Relaxed structures: Si0.3125Ge0.6875/Si0.75Ge0.25 on Si(110)

Each layer is strained to the substrate's lattice, and an alloy is one quasirandom cell.

A superlattice of the two layers (Ge60Si68), relaxed in r2SCAN:
128
Lattice="7.682 0 0 0 10.864 0 0 0 31.5396" pbc="T T T"
Si 0.03 0.025 0.991
Ge 1.879 4.071 0.974
Ge 5.801 4.094 0.974
Si 0.003 5.5 0.969
Ge 3.837 5.46 0.986
Si 1.909 9.498 0.989
Ge 5.772 9.506 1.016
Si 3.811 10.837 0.994
Si 1.913 8.19 2.941
Si 0.005 1.314 2.954
Ge 3.837 1.32 2.952
Ge 1.887 2.728 3.004
Ge 5.795 2.706 2.954
Ge 0.004 6.807 2.957
Ge 3.837 6.83 2.977
Si 5.769 8.185 3.014
Ge 7.651 0.005 4.944
Ge 1.913 9.473 4.943
Ge 5.765 4.047 4.97
Si 1.916 4.059 4.977
Ge 3.814 5.448 4.972
Ge 0.026 5.452 4.976
Si 5.772 9.451 4.985
Ge 3.873 10.846 4.976
Ge 0.006 1.302 7
Ge 3.834 1.31 7.008
Ge 1.916 2.745 6.957
Ge 5.766 2.72 6.995
Ge 3.864 6.814 6.977
Ge 7.66 6.788 7.003
Ge 1.912 8.204 7.012
Si 5.772 8.193 6.966
Si 0.023 0.006 9.006
Ge 1.891 4.088 8.979
Ge 5.793 4.082 8.989
Ge 3.848 5.47 8.984
Si 7.677 5.473 8.976
Si 1.917 9.522 9.007
Ge 5.765 9.499 8.983
Si 3.818 10.85 8.983
Ge 3.839 1.321 10.948
Ge 0.004 6.809 10.94
Si 1.916 8.191 10.94
Si 0.003 1.316 10.952
Ge 1.891 2.728 10.996
Ge 5.792 2.702 10.971
Ge 3.838 6.831 10.977
Si 5.767 8.182 10.986
Ge 7.649 0.004 12.94
Ge 1.913 9.469 12.945
Si 1.915 4.061 12.971
Ge 5.767 4.05 12.982
Ge 3.817 5.448 12.971
Ge 0.025 5.46 12.964
Si 5.771 9.448 12.956
Ge 3.875 10.84 12.964
Ge 1.92 2.729 14.939
Ge 3.843 1.304 14.994
Ge 7.68 1.303 14.995
Ge 5.762 2.739 15.022
Ge 3.873 6.802 14.984
Ge 7.652 6.8 14.984
Ge 1.919 8.195 15.013
Si 5.765 8.214 14.955
Si 5.758 9.519 16.92
Ge 1.924 4.034 16.976
Si 5.759 4.038 17.01
Ge 3.869 5.444 16.992
Ge 7.655 5.435 16.987
Si 1.924 9.521 16.999
Si 0.001 10.85 16.989
Si 3.841 10.855 16.983
Si 3.847 1.332 18.914
Si 7.677 1.341 18.917
Si 1.923 2.67 18.931
Si 5.759 2.691 18.922
Si 0.022 6.817 18.908
Si 3.819 6.796 18.939
Si 1.923 8.159 18.915
Ge 5.76 8.167 18.899
Si 0.005 0.003 20.849
Si 1.935 4.04 20.843
Si 5.746 4.071 20.82
Ge 0.007 5.443 20.847
Si 3.833 5.411 20.825
Si 1.911 9.501 20.846
Si 3.837 10.835 20.827
Si 5.771 9.529 20.859
Si 0.022 1.327 22.789
Ge 3.816 1.317 22.79
Si 1.899 2.701 22.765
Ge 5.783 2.726 22.788
Ge 3.844 6.808 22.763
Si 7.679 6.828 22.794
Si 1.9 8.184 22.795
Si 5.782 8.191 22.784
Si 0.008 0.006 24.744
Ge 1.912 4.017 24.744
Ge 7.663 5.463 24.748
Si 5.766 9.523 24.722
Si 5.768 4.049 24.765
Ge 3.858 5.435 24.763
Si 1.916 9.498 24.751
Si 3.834 10.843 24.763
Si 3.845 1.33 26.687
Si 7.677 1.339 26.691
Si 1.92 2.67 26.711
Si 5.761 2.696 26.677
Si 0.023 6.813 26.696
Si 3.817 6.793 26.71
Si 1.92 8.159 26.689
Ge 5.761 8.17 26.698
Si 0.007 0.003 28.625
Si 1.936 4.038 28.62
Si 5.743 4.066 28.58
Ge 0.007 5.434 28.631
Si 3.831 5.41 28.598
Si 1.912 9.506 28.616
Si 3.835 10.841 28.61
Si 5.771 9.533 28.659
Ge 5.786 2.705 30.533
Ge 3.836 6.819 30.526
Si 0.031 1.326 30.565
Ge 3.806 1.323 30.575
Si 1.895 2.717 30.554
Si 0.005 6.82 30.581
Si 1.895 8.192 30.565
Si 5.787 8.172 30.566
